Relaxed surfaces of Te3CoAl5O18 (P42nm)

Miller indices refer to the conventional cell with roughly a = 4.4 Å, c = 26.1 Å. A slab's termination, or an adsorbate's site, needn't be the most stable one. Unless it was free, the lattice is the bulk crystal's, which may come from another functional.

A (103) slab (30 Al, 6 Co, 108 O and 18 Te atoms), relaxed in r2SCAN with the first 54 atoms held:
162
Lattice="4.451 0 0 0 29.4097 0 0 0 25.0833" pbc="T T F"
O 0.874 2.832 11.1
O 1.352 7.732 11.098
O 0.87 12.62 11.096
O 1.352 17.537 11.1
O 0.874 22.436 11.098
O 1.356 27.325 11.096
Al 0 1.135 11.215
Al 2.225 6.035 11.214
Al 0 10.934 11.213
Al 2.225 15.839 11.215
Al 0 20.74 11.214
Al 2.225 25.639 11.213
O 3.086 4.361 11.327
O 3.594 9.261 11.323
O 3.083 14.181 11.333
O 3.59 19.066 11.327
O 3.083 23.966 11.323
O 3.593 28.886 11.333
O 1.354 0.545 12.433
O 0.874 5.444 12.431
O 1.351 10.346 12.43
O 0.872 15.249 12.433
O 1.352 20.149 12.431
O 0.874 25.051 12.43
Te 0 3.741 12.543
Te 2.225 8.64 12.542
Te 0 13.543 12.543
Te 2.225 18.446 12.543
Te 0 23.345 12.542
Te 2.225 28.248 12.543
O 3.581 11.83 12.646
O 3.095 26.535 12.646
O 3.577 2.039 12.656
O 3.099 6.938 12.655
O 3.099 16.744 12.656
O 3.577 21.643 12.655
O 1.365 3.122 13.76
O 0.857 8.019 13.761
O 1.368 12.939 13.77
O 0.861 17.827 13.76
O 1.368 22.724 13.761
O 0.858 27.644 13.77
Al 2.225 1.446 13.871
Al 0 6.345 13.87
Co 2.225 11.243 13.868
Al 0 16.151 13.871
Al 2.225 21.05 13.87
Co 0 25.947 13.868
O 3.577 4.651 13.987
O 3.1 9.552 13.988
O 3.579 14.458 13.987
O 3.099 19.356 13.987
O 3.577 24.257 13.988
O 3.097 29.163 13.987
O 0.644 4.716 7.09
O 1.582 9.616 7.088
O 0.626 14.512 7.096
O 1.582 19.421 7.09
O 0.643 24.321 7.088
O 1.6 29.216 7.096
O 3.471 1.725 7.234
O 3.202 6.618 7.238
O 3.485 11.509 7.236
O 3.205 16.43 7.234
O 3.474 21.323 7.238
O 3.192 26.213 7.236
Al 4.383 3.148 7.618
Al 2.294 8.045 7.618
Al 4.376 12.94 7.63
Al 2.294 17.853 7.618
Al 4.383 22.75 7.618
Al 2.301 27.644 7.63
Te 2.307 0.884 8.485
O 1.307 2.532 8.511
Te 4.378 5.782 8.485
O 0.915 7.436 8.508
Te 2.298 10.681 8.483
O 1.313 12.342 8.507
Te 4.37 15.589 8.485
O 0.918 17.237 8.511
Te 2.299 20.487 8.485
O 1.31 22.141 8.508
Te 4.378 25.386 8.483
O 0.913 27.047 8.507
O 3.394 4.133 8.735
O 3.28 9.033 8.735
O 3.38 13.937 8.718
O 3.283 18.838 8.735
O 3.396 23.737 8.735
O 3.296 28.641 8.718
O 0.95 0.256 9.801
O 1.268 5.142 9.789
O 0.953 10.04 9.791
O 1.276 14.961 9.801
O 0.957 19.847 9.789
O 1.273 24.745 9.791
Al 2.169 3.48 9.945
Al 0.054 8.377 9.944
Co 2.174 13.279 9.931
Al 0.056 18.185 9.945
Al 2.172 23.082 9.944
Co 0.051 27.984 9.931
O 3.136 1.802 9.978
O 3.535 6.698 9.975
O 3.146 11.603 9.969
O 3.54 16.507 9.978
O 3.141 21.403 9.975
O 3.53 26.308 9.969
O 0.918 0.797 15.103
Al 2.292 3.993 15.142
O 1.337 5.689 15.107
O 0.879 10.575 15.088
Al 2.264 13.82 15.133
O 1.307 15.502 15.103
Al 4.384 18.698 15.142
O 0.889 20.394 15.107
O 1.347 25.28 15.088
Al 4.413 28.525 15.133
Al 4.413 8.911 15.155
Al 2.264 23.616 15.155
O 3.19 2.338 15.294
O 3.545 7.245 15.292
O 3.152 12.165 15.3
O 3.486 17.043 15.294
O 3.131 21.95 15.292
O 3.524 26.869 15.3
O 1.015 13.186 16.321
O 1.21 27.891 16.321
O 1.071 3.348 16.351
O 1.215 8.27 16.436
O 1.155 18.053 16.351
O 1.01 22.975 16.436
O 3.554 0.05 16.578
Te 0.083 1.703 16.6
O 3.179 4.927 16.559
Te 2.199 6.576 16.6
O 3.535 9.815 16.589
Te 0.052 11.527 16.58
O 3.123 14.755 16.578
Te 2.142 16.408 16.6
O 3.498 19.632 16.559
Te 0.027 21.281 16.6
O 3.141 24.52 16.589
Te 2.174 26.232 16.58
Al 0.094 4.33 17.478
Al 0.053 14.154 17.468
Al 2.131 19.034 17.478
Al 2.172 28.858 17.468
Co 2.187 9.221 17.595
Co 0.039 23.926 17.595
O 1.265 0.876 17.845
O 1.286 10.75 17.797
O 0.96 15.581 17.845
O 0.94 25.455 17.797
O 1.023 5.74 17.86
O 1.202 20.445 17.86
O 3.823 2.765 18.001
O 2.995 7.606 17.963
O 3.8 12.585 18
O 2.853 17.47 18.001
O 3.681 22.311 17.963
O 2.876 27.29 18

A (100) slab (30 Al, 6 Co, 108 O and 18 Te atoms), relaxed in r2SCAN:
162
Lattice="4.451 0 0 0 26.2036 0 0 0 27.1357" pbc="T T F"
O 1.589 2.925 7.022
O 1.538 5.791 7.018
O 1.589 8.737 7.045
O 1.473 11.67 6.996
O 1.524 20.392 7.014
O 1.517 23.268 7.004
O 1.579 -0.001 7.057
O 1.443 14.607 7.057
O 1.54 17.447 7.089
Al 2.088 1.384 7.966
Te 2.168 4.372 8.049
Al 2.065 7.345 7.958
Al 2.056 10.14 7.953
Te 2.116 13.104 8.004
Co 2.17 16.053 8.025
Al 2.066 18.88 7.996
Te 2.132 21.839 8.028
Al 2.063 24.806 7.961
O 3.219 2.89 8.795
O 3.204 5.834 8.787
O 3.163 8.727 8.801
O 3.158 11.62 8.765
O 3.172 14.544 8.799
O 3.145 17.538 8.796
O 3.18 20.389 8.789
O 3.185 23.297 8.775
O 3.171 26.197 8.798
O 0.905 1.488 9.383
O 0.878 4.382 9.418
O 0.896 7.24 9.385
O 0.883 10.22 9.378
O 0.854 13.089 9.408
O 0.896 15.983 9.381
O 0.874 18.972 9.386
O 0.861 21.84 9.41
O 0.892 24.71 9.385
Te 4.433 0 10.215
Co 4.437 2.917 10.232
Al 4.428 5.815 10.248
Te 4.425 8.731 10.208
Al 4.4 11.644 10.217
Al 4.412 14.533 10.22
Te 4.424 17.474 10.212
Al 4.415 23.288 10.243
Al 4.412 20.397 10.25
O 3.547 1.473 11.088
O 3.541 4.383 11.063
O 3.547 7.258 11.094
O 3.539 10.204 11.087
O 3.543 13.09 11.063
O 3.539 15.986 11.061
O 3.542 18.948 11.09
O 3.537 21.842 11.07
O 3.543 24.731 11.09
O 1.335 -0.002 11.6
O 1.323 2.886 11.621
O 1.317 5.827 11.605
O 1.327 8.732 11.591
O 1.307 11.635 11.59
O 1.308 14.564 11.585
O 1.328 17.491 11.595
O 1.314 20.379 11.596
O 1.313 23.299 11.598
Al 2.201 7.291 12.444
Al 2.197 10.176 12.438
Co 2.198 16.017 12.441
Al 2.204 1.437 12.456
Te 2.204 4.362 12.47
Te 2.193 13.095 12.451
Al 2.2 18.912 12.451
Te 2.195 21.839 12.469
Al 2.198 24.76 12.454
O 3.063 -0.002 13.301
O 3.087 2.885 13.329
O 3.082 5.836 13.325
O 3.062 8.735 13.298
O 3.076 11.634 13.321
O 3.083 14.565 13.309
O 3.07 17.485 13.288
O 3.081 20.373 13.323
O 3.079 23.303 13.327
O 0.858 1.464 13.827
O 0.845 4.383 13.848
O 0.856 7.271 13.813
O 0.854 10.201 13.809
O 0.838 13.099 13.835
O 0.862 15.987 13.807
O 0.856 18.938 13.811
O 0.837 21.837 13.837
O 0.85 24.736 13.814
Co 4.424 2.915 14.695
Al 4.426 5.81 14.685
Te 4.42 8.737 14.666
Al 4.424 11.658 14.682
Al 4.43 14.539 14.68
Te 4.43 17.463 14.666
Al 4.426 20.393 14.691
Al 4.422 23.278 14.697
Te 4.419 26.197 14.685
O 3.554 4.389 15.541
O 3.539 7.277 15.54
O 3.539 10.197 15.538
O 3.561 13.1 15.536
O 3.548 15.988 15.515
O 3.543 18.929 15.53
O 3.552 21.834 15.544
O 3.533 24.737 15.546
O 3.534 1.462 15.551
O 1.317 5.847 16.046
O 1.317 11.629 16.046
O 1.321 14.575 16.047
O 1.321 20.359 16.042
O 1.314 23.305 16.049
O 1.313 2.884 16.075
O 1.312 8.741 16.066
O 1.315 17.485 16.072
O 1.317 26.192 16.073
Al 2.186 1.431 16.916
Te 2.199 4.372 16.924
Al 2.187 7.295 16.886
Al 2.189 10.186 16.893
Te 2.207 13.102 16.921
Co 2.211 16.019 16.903
Al 2.202 18.916 16.887
Te 2.2 21.832 16.928
Al 2.175 24.746 16.919
O 3.1 5.87 17.75
O 3.086 8.738 17.725
O 3.103 17.484 17.717
O 3.079 26.191 17.728
O 3.121 2.881 17.755
O 3.117 11.608 17.751
O 3.131 14.59 17.753
O 3.122 20.342 17.751
O 3.108 23.322 17.758
O 0.947 1.442 18.337
O 0.92 4.436 18.34
O 0.955 7.287 18.347
O 0.946 13.096 18.337
O 0.993 15.992 18.341
O 0.978 18.935 18.348
O 0.937 21.828 18.335
O 0.96 10.195 18.361
O 0.933 24.722 18.371
Te 4.342 0.002 19.132
Co 4.396 2.951 19.11
Al 4.291 5.778 19.14
Te 4.357 8.738 19.108
Te 4.393 17.474 19.087
Al 4.289 11.704 19.175
Al 4.314 14.486 19.17
Al 4.291 20.447 19.177
Al 4.282 23.242 19.183
O 3.766 4.346 20.047
O 3.669 1.505 20.078
O 3.749 7.29 20.122
O 3.742 10.166 20.132
O 3.804 13.101 20.079
O 3.814 16.026 20.113
O 3.763 18.893 20.118
O 3.815 21.839 20.09
O 3.699 24.772 20.14

A (101) slab (30 Al, 6 Co, 108 O and 18 Te atoms), relaxed in r2SCAN with the first 66 atoms held:
162
Lattice="4.451 0 0 0 26.579 0 0 0 28.1743" pbc="T T F"
O 1.352 10.499 11.518
O 0.874 23.788 11.518
Al 2.225 6.072 11.652
Al 0 19.362 11.652
O 3.095 1.582 11.772
O 3.581 14.872 11.772
O 0.874 0.102 12.009
O 1.351 13.391 12.009
Al 2.225 8.914 12.135
Al 0 22.203 12.135
O 3.097 4.491 12.268
O 3.579 17.78 12.268
O 0.858 2.976 12.514
O 1.368 16.266 12.514
Te 2.225 11.796 12.625
Te 0 25.086 12.625
O 3.086 7.35 12.742
O 3.59 20.64 12.742
O 0.874 5.823 12.981
O 1.352 19.112 12.981
Co 0 1.387 13.114
Co 2.225 14.676 13.114
O 3.099 10.206 13.241
O 3.577 23.495 13.241
O 0.874 8.713 13.472
O 1.352 22.002 13.472
Al 0 4.237 13.598
Al 2.225 17.526 13.598
O 3.1 13.098 13.732
O 3.577 26.388 13.732
O 0.857 11.567 13.974
O 1.368 24.857 13.974
Te 0 7.121 14.088
Te 2.225 20.41 14.088
O 3.593 2.689 14.205
O 3.083 15.979 14.205
O 1.356 1.128 14.445
O 0.87 14.418 14.445
Al 0 10.002 14.577
Al 2.225 23.291 14.577
O 3.577 5.53 14.704
O 3.099 18.82 14.704
O 1.354 4.037 14.937
O 0.872 17.327 14.937
Al 0 12.844 15.06
Al 2.225 26.133 15.06
O 3.577 8.42 15.195
O 3.099 21.71 15.195
O 1.365 6.893 15.434
O 0.861 20.183 15.434
Te 2.225 2.441 15.55
Te 0 15.731 15.55
O 3.594 11.28 15.664
O 3.083 24.57 15.664
O 1.352 9.753 15.906
O 0.874 23.043 15.906
Al 2.225 5.327 16.04
Al 0 18.616 16.04
O 3.095 0.837 16.16
O 3.581 14.127 16.16
O 1.351 12.646 16.397
O 0.874 25.935 16.397
Al 2.225 8.168 16.523
Al 0 21.458 16.523
O 3.097 3.745 16.656
O 3.579 17.035 16.656
O 1.664 11.215 7.095
O 0.562 24.504 7.095
O 0.761 0.904 7.542
O 1.465 14.193 7.542
O 0.647 3.686 8.062
Al 2.305 9.79 8.12
O 1.579 16.975 8.062
Al 4.371 23.079 8.12
O 3.22 8.328 8.167
O 3.457 21.617 8.167
Te 2.164 12.613 8.283
Te 0.062 25.902 8.283
O 0.769 6.527 8.514
O 1.456 19.817 8.514
Co 0.029 2.189 8.771
Co 2.197 15.478 8.771
O 3.253 11.093 8.904
O 3.423 24.382 8.904
O 0.901 9.489 9.121
O 1.324 22.778 9.121
Al 0.143 4.957 9.217
Al 2.083 18.246 9.217
O 3.46 0.584 9.285
O 3.217 13.874 9.285
Te 4.403 7.812 9.586
O 0.91 12.32 9.644
Te 2.273 21.102 9.586
O 1.316 25.609 9.644
O 3.512 3.48 9.774
O 3.164 16.769 9.774
O 1.304 1.862 10.093
O 0.922 15.152 10.093
O 3.48 6.244 10.235
O 3.196 19.534 10.235
Al 0.014 10.721 10.262
Al 2.211 24.01 10.262
O 1.323 4.77 10.595
O 0.902 18.059 10.595
Al 2.224 0.307 10.695
Al 0.001 13.596 10.695
O 3.547 9.154 10.759
O 3.129 22.443 10.759
O 1.315 7.633 11.022
O 0.91 20.923 11.022
Te 2.229 3.194 11.163
Te 4.448 16.483 11.163
O 3.606 12.033 11.302
O 3.071 25.322 11.302
O 0.853 2.22 16.885
O 1.373 15.509 16.885
Te 2.228 11.041 17.017
Te 4.448 24.33 17.017
O 3.135 6.603 17.149
O 3.541 19.892 17.149
O 0.904 5.082 17.423
O 1.322 18.372 17.423
Co 4.435 0.624 17.486
Co 2.242 13.914 17.486
O 3.144 9.467 17.582
O 3.532 22.757 17.582
Al 4.425 3.52 17.901
Al 2.252 16.81 17.901
O 0.973 7.997 17.957
O 1.253 21.286 17.957
O 3.152 12.377 18.092
O 3.524 25.667 18.092
O 0.964 10.819 18.412
O 1.261 24.109 18.412
O 3.524 1.927 18.529
O 3.152 15.216 18.529
Te 0.043 6.43 18.589
Te 2.183 19.719 18.589
O 1.198 0.326 18.916
O 1.028 13.615 18.916
Al 4.286 9.287 19.01
Al 2.39 22.576 19.01
O 3.539 4.74 19.052
O 3.138 18.029 19.052
O 1.167 3.136 19.277
O 1.059 16.426 19.277
Al 4.346 12.003 19.451
Al 2.331 25.292 19.451
O 3.661 7.689 19.665
O 3.016 20.979 19.665
Te 2.253 1.633 19.862
Te 4.424 14.923 19.862
O 1.213 5.899 20.017
O 1.012 19.189 20.017
Al 2.136 4.45 20.054
O 3.825 10.522 20.148
Al 0.089 17.739 20.054
O 2.851 23.811 20.148
O 2.854 0.086 20.682
O 3.822 13.376 20.682
O 2.745 3 21.074
O 3.932 16.289 21.074

A (102) slab (30 Al, 6 Co, 108 O and 18 Te atoms), relaxed in r2SCAN with the first 80 atoms held:
162
Lattice="4.451 0 0 0 27.6744 0 0 0 28.7983" pbc="T T F"
O 1.352 9.15 11.344
O 3.594 10.696 11.347
Co 0 27.574 11.475
O 0.872 16.781 11.588
O 3.099 18.292 11.595
Al 2.225 7.487 11.702
O 1.368 24.369 11.831
O 3.577 25.918 11.836
Te 0 15.108 11.941
O 0.874 4.301 12.048
O 3.086 5.847 12.054
Al 2.225 22.727 12.179
O 1.351 11.928 12.288
O 3.581 13.428 12.289
Al 0 2.638 12.405
O 0.861 19.522 12.532
O 3.099 21.068 12.538
Te 2.225 10.256 12.643
O 1.356 27.108 12.749
O 3.593 1.013 12.759
Al 0 17.879 12.882
O 0.874 7.077 12.991
O 3.099 8.588 12.999
Al 2.225 25.457 13.106
O 1.368 14.686 13.242
O 3.579 16.22 13.24
Te 0 5.407 13.346
O 0.874 22.271 13.452
O 3.083 23.817 13.454
Co 2.225 13.021 13.582
O 1.354 2.228 13.696
O 3.577 3.739 13.702
Al 0 20.608 13.809
O 0.857 9.815 13.938
O 3.1 11.365 13.943
Te 2.225 0.555 14.048
O 1.352 17.423 14.155
O 3.59 18.968 14.161
Al 0 8.174 14.286
O 0.874 25.049 14.395
O 3.095 26.549 14.396
Al 2.225 15.759 14.512
O 1.365 4.969 14.639
O 3.577 6.515 14.645
Te 0 23.377 14.75
O 0.87 12.555 14.856
O 3.083 14.134 14.867
Al 2.225 3.326 14.99
O 1.352 20.198 15.098
O 3.577 21.709 15.106
Al 0 10.903 15.213
O 0.858 0.133 15.349
O 3.097 1.667 15.347
Te 2.225 18.528 15.453
O 1.352 7.718 15.559
O 3.594 9.264 15.562
Co 0 26.143 15.69
O 0.872 15.35 15.803
O 3.099 16.861 15.809
Al 2.225 6.055 15.917
O 1.368 22.937 16.045
O 3.577 24.487 16.05
Te 0 13.676 16.155
O 0.874 2.869 16.262
O 3.086 4.415 16.268
Al 2.225 21.296 16.393
O 1.351 10.496 16.502
O 3.581 11.996 16.503
Al 0 1.206 16.62
O 0.861 18.09 16.746
O 3.099 19.636 16.752
Te 2.225 8.824 16.857
O 1.356 25.677 16.963
O 3.593 27.256 16.974
Al 0 16.448 17.097
O 0.874 5.645 17.205
O 3.099 7.156 17.213
Al 2.225 24.025 17.32
O 1.368 13.255 17.456
O 3.579 14.789 17.454
O 1.656 10.581 7.081
O 3.204 7.559 7.673
O 0.625 5.608 7.783
Al 2.308 9.029 7.859
O 1.46 13.45 7.997
O 3.452 2.661 8.375
O 1.59 0.727 8.497
Te 2.167 11.78 8.476
Al 4.366 4.118 8.557
O 0.901 8.551 8.792
O 3.267 10.174 8.833
Te 4.381 6.86 9.015
O 1.608 16.114 8.951
O 3.184 25.436 9.134
O 0.663 23.56 9.21
Al 2.285 26.909 9.257
Co 2.198 14.527 9.424
O 1.302 3.655 9.512
O 3.384 5.281 9.507
Te 2.28 1.992 9.731
O 3.219 12.853 9.671
O 0.92 11.255 9.777
O 3.474 20.608 9.832
O 1.45 18.849 9.873
Al 4.409 22.056 9.947
Al 0.019 9.598 10.135
O 3.258 0.386 10.195
O 0.894 26.465 10.216
Al 2.082 17.206 10.308
O 1.267 6.428 10.396
O 3.527 7.984 10.362
Te 4.411 24.796 10.464
O 3.152 15.622 10.63
O 0.923 13.967 10.672
Al 2.169 4.768 10.815
O 1.326 21.623 10.937
O 3.456 23.197 10.937
Al 0 12.343 11.019
O 0.914 1.568 11.098
O 3.126 3.126 11.068
Te 2.259 19.947 11.156
Te 0.037 3.991 17.64
O 0.889 20.807 17.735
O 3.118 22.376 17.693
O 1.249 0.751 17.843
Co 2.245 11.574 17.781
O 3.556 2.31 17.857
Al 4.39 19.158 17.987
O 3.155 9.969 18.134
O 0.95 8.386 18.187
Te 2.202 26.826 18.313
O 1.302 15.941 18.446
O 3.49 17.496 18.4
Al 4.268 6.718 18.546
Al 2.259 14.335 18.648
O 3.131 25.11 18.592
O 0.999 23.56 18.665
Al 2.187 1.89 18.849
O 3.658 5.06 18.924
O 1.247 3.329 18.968
O 3.168 12.688 19.019
O 1.039 11.044 19.147
Te 0.01 21.916 19.074
O 1.15 18.633 19.3
O 3.498 20.246 19.273
Al 4.348 9.343 19.405
O 2.89 0.382 19.589
O 0.948 26.213 19.625
Co 0.04 24.687 19.667
Te 2.162 17.065 19.787
O 3.837 7.779 19.87
O 1.076 13.745 19.97
O 3.139 15.37 20.008
Te 4.431 12.162 20.289
Al 2.123 19.803 20.254
O 3.678 23.127 20.282
O 1.188 21.241 20.439
O 3.826 10.51 20.849
Al 0.096 14.896 20.941
O 2.849 18.313 21.022
O 0.996 16.356 21.137
O 3.93 13.322 21.707
